Relaxed point defects in Pr2Pt2In (P4/mbm)

Each is one defect in a periodic cell, named by the atoms that it adds and removes. Nearby atoms may have rearranged, and its site needn't be the most stable one. Unless it was free, the lattice is the bulk crystal's, which may come from another functional.

One interstitial H atom (HIn4Pr8Pt8), relaxed in r2SCAN with the lattice free:
21
Lattice="0 0 7.8471 0 -7.8591 3.9235 7.8591 7.8591 -7.847" pbc="T T T"
Pt 6.781 4.916 -3.941
H 7.807 -0.025 -2.013
Pr 6.478 2.478 -2.013
Pt 2.867 -1.051 -0.085
Pt 6.781 4.916 -0.085
Pt 4.889 1.001 -0.018
In 7.807 -0.025 0.153
Pr 1.278 -2.528 1.91
Pr 5.189 -1.406 1.91
Pr 2.452 1.305 1.91
Pr 6.426 2.594 1.91
In 7.807 -0.025 3.668
Pt 0.974 -4.966 3.838
Pt 4.889 1.001 3.838
In 3.878 -3.955 3.872
Pt 2.867 -1.051 3.906
Pr 1.33 -2.644 5.834
Pr 5.304 -1.355 5.834
Pr 2.567 1.356 5.834
Pt 0.974 -4.966 7.83
In 3.878 -3.955 7.796
